Relaxed surfaces of TiV2O4 (Cmmm)

Miller indices refer to the conventional cell with roughly a = 5.9 Å, b = 8.4 Å, c = 3.0 Å. A slab's termination, or an adsorbate's site, needn't be the most stable one. Unless it was free, the lattice is the bulk crystal's, which may come from another functional.

A (201) slab (40 O, 10 Ti and 20 V atoms), relaxed in r2SCAN+rVV10:
70
Lattice="8.2604 0 0 0 8.4431 0 0 0 23.3884" pbc="T T F"
O 4.13 0.207 7.152
O 0 4.428 7.152
V 2.146 0.027 7.535
V 6.114 0.027 7.535
O 2.199 2.138 7.481
O 6.061 2.138 7.481
O 4.13 4.042 7.525
V 1.984 4.248 7.535
V 6.276 4.248 7.535
O 1.931 6.36 7.481
O 6.329 6.36 7.481
O 0 8.264 7.525
Ti 4.13 2.004 7.663
Ti 0 6.226 7.663
Ti 0 0.135 9.467
O 4.13 2.253 9.524
Ti 4.13 4.356 9.467
O 0 6.475 9.524
V 2.055 2.079 9.572
V 6.206 2.079 9.572
O 2.142 4.187 9.58
O 6.119 4.187 9.58
V 2.076 6.301 9.572
V 6.185 6.301 9.572
O 1.988 8.409 9.58
O 6.272 8.409 9.58
O 0 2.082 9.68
O 4.13 6.303 9.68
O 0 0.152 11.489
O 4.13 4.373 11.489
V 2.065 0.006 11.694
V 6.195 0.006 11.694
Ti 0 2.117 11.694
O 1.984 2.117 11.694
O 6.276 2.117 11.694
V 2.065 4.228 11.694
V 6.195 4.228 11.694
O 2.146 6.338 11.694
Ti 4.13 6.338 11.694
O 6.115 6.338 11.694
O 0 4.082 11.899
O 4.13 8.304 11.899
O 0 2.152 13.708
O 4.13 6.373 13.708
O 2.142 0.046 13.809
O 6.119 0.046 13.809
V 2.055 2.155 13.816
V 6.206 2.155 13.816
O 1.988 4.268 13.809
O 6.272 4.268 13.809
V 2.076 6.376 13.816
V 6.185 6.376 13.816
O 4.13 1.981 13.864
Ti 0 4.099 13.921
O 0 6.202 13.864
Ti 4.13 8.32 13.921
Ti 4.13 2.23 15.725
Ti 0 6.451 15.725
O 4.13 0.192 15.864
O 2.199 2.096 15.907
O 6.061 2.096 15.907
V 2.146 4.207 15.853
V 6.114 4.207 15.853
O 0 4.413 15.864
O 1.931 6.317 15.907
O 6.329 6.317 15.907
V 1.984 8.428 15.853
V 6.276 8.428 15.853
O 4.13 4.027 16.236
O 0 8.249 16.236

A (201) slab (64 O, 16 Ti and 32 V atoms), relaxed in r2SCAN+rVV10 with the first 32 atoms held:
112
Lattice="8.2604 0 0 0 8.4431 0 0 0 29.7207" pbc="T T F"
O 0 4.105 11.817
O 4.13 8.327 11.817
O 0 2.245 13.682
O 4.13 6.467 13.682
O 2.137 0.012 13.805
Ti 4.13 0.012 13.805
O 6.123 0.012 13.805
V 2.065 2.123 13.805
V 6.195 2.123 13.805
Ti 0 4.234 13.805
O 1.993 4.234 13.805
O 6.267 4.234 13.805
V 2.065 6.344 13.805
V 6.195 6.344 13.805
O 4.13 2.001 13.928
O 0 6.222 13.928
O 4.13 0.141 15.793
O 0 4.362 15.793
V 2.065 0.018 15.916
V 6.195 0.018 15.916
O 2.137 2.129 15.916
Ti 4.13 2.129 15.916
O 6.123 2.129 15.916
V 2.065 4.24 15.916
V 6.195 4.24 15.916
Ti 0 6.351 15.916
O 1.993 6.351 15.916
O 6.267 6.351 15.916
O 4.13 4.117 16.038
O 0 8.339 16.038
O 4.13 2.257 17.904
O 0 6.479 17.904
O 4.13 0.193 7.169
O 0 4.415 7.169
V 2.145 0.016 7.548
V 6.115 0.016 7.547
O 2.199 2.128 7.476
O 6.06 2.127 7.475
O 4.13 4.033 7.525
V 1.985 4.238 7.548
V 6.275 4.237 7.547
O 1.931 6.349 7.476
O 6.33 6.349 7.475
O 0 8.255 7.525
Ti 4.13 1.994 7.666
Ti 0 6.216 7.666
Ti 0 0.135 9.463
O 4.13 2.244 9.526
Ti 4.131 4.356 9.463
O 0 6.466 9.526
V 2.058 2.06 9.567
V 6.203 2.059 9.565
O 2.148 4.17 9.592
O 6.113 4.169 9.592
V 2.072 6.282 9.567
V 6.188 6.281 9.565
O 1.982 8.392 9.592
O 6.278 8.391 9.592
O 0 2.072 9.681
O 4.13 6.293 9.681
O 0 0.153 11.491
O 4.13 4.374 11.491
Ti 0.001 2.122 11.712
O 1.989 2.064 11.685
O 6.273 2.066 11.684
V 2.056 4.175 11.706
V 6.205 4.177 11.706
O 2.141 6.285 11.685
Ti 4.129 6.343 11.712
O 6.117 6.288 11.684
V 2.075 8.397 11.706
V 6.186 8.399 11.706
Ti 8.259 0.02 18.008
O 1.987 0.075 18.036
O 6.272 0.077 18.035
V 2.074 2.185 18.015
V 6.186 2.188 18.015
Ti 4.131 4.241 18.008
O 2.143 4.296 18.036
O 6.119 4.299 18.035
V 2.056 6.407 18.015
V 6.205 6.409 18.015
O 0 1.989 18.229
O 4.13 6.21 18.229
O 0 0.069 20.04
O 4.13 4.291 20.04
O 1.983 2.194 20.128
O 6.278 2.192 20.128
O 2.148 6.415 20.128
O 6.112 6.414 20.128
V 2.057 0.082 20.156
V 6.203 0.081 20.154
O 0 4.118 20.195
V 2.073 4.303 20.156
V 6.188 4.302 20.154
O 4.13 8.34 20.195
Ti 0 2.006 20.257
Ti 4.13 6.228 20.257
Ti 4.131 0.147 22.055
Ti 0 4.368 22.055
O 2.2 0.014 22.246
O 6.061 0.013 22.245
V 2.145 2.126 22.173
V 6.115 2.125 22.173
O 0 2.329 22.196
O 1.93 4.236 22.246
O 6.33 4.235 22.245
V 1.985 6.347 22.173
V 6.275 6.346 22.173
O 4.13 6.551 22.196
O 4.13 1.948 22.552
O 0 6.169 22.552
